Relaxed structures from a DFT study of the aqueous cleavage of the Si-H bond of SiH(GeH3)2-H (a cluster model of SiGe) by water; 3 further explicit waters

They can include metastable forms and fragments. Learned potentials proposed many of the starting structures.

The reactants' complex (2 Ge, 16 H, 4 O and 1 Si atoms, singlet), relaxed in B3LYP-D4 in a continuum of water:
23
pbc="F F F"
Ge 1.672 -1.239 -1.812
Si 0.596 0.876 -1.514
Ge 1.709 2.149 0.177
H -0.823 0.668 -1.131
O -3.146 -0.165 0.385
O -1.464 -2.333 0.146
O 0.287 -1.135 1.886
O -1.382 1.041 2.131
H 0.709 -2.276 -2.43
H 2.896 -1.102 -2.742
H 2.162 -1.791 -0.458
H 0.61 1.629 -2.799
H 2.168 1.231 1.327
H 0.778 3.229 0.771
H 2.957 2.852 -0.4
H -3.159 0.311 -0.459
H -2.589 -0.966 0.213
H -1.063 -2.424 -0.732
H -0.747 -1.959 0.719
H -2.053 0.707 1.484
H 1.136 -0.876 1.495
H -1.043 1.862 1.744
H -0.213 -0.289 2

The products' complex (2 Ge, 16 H, 4 O and 1 Si atoms, singlet), relaxed in B3LYP-D4 in a continuum of water:
23
pbc="F F F"
Ge -3.113 0.009 0.919
Si -1.227 1.2 0.047
Ge -0.535 0.235 -2.036
H -0.421 -3.69 0.431
O 2.98 -0.455 -0.567
O 2.413 2.177 0.04
O 0.038 1.211 1.139
O 1.228 -1.159 1.421
H -3.595 0.604 2.261
H -4.291 0.055 -0.077
H -2.753 -1.472 1.16
H -1.583 2.629 -0.156
H -0.149 -1.247 -1.848
H 0.688 0.97 -2.629
H -1.679 0.297 -3.072
H 1.872 -1.031 0.679
H 2.85 0.514 -0.419
H 2.586 -0.626 -1.437
H 2.999 2.554 0.714
H 1.578 1.963 0.515
H 0.443 0.316 1.327
H -0.978 -3.171 0.453
H 0.649 -1.883 1.135
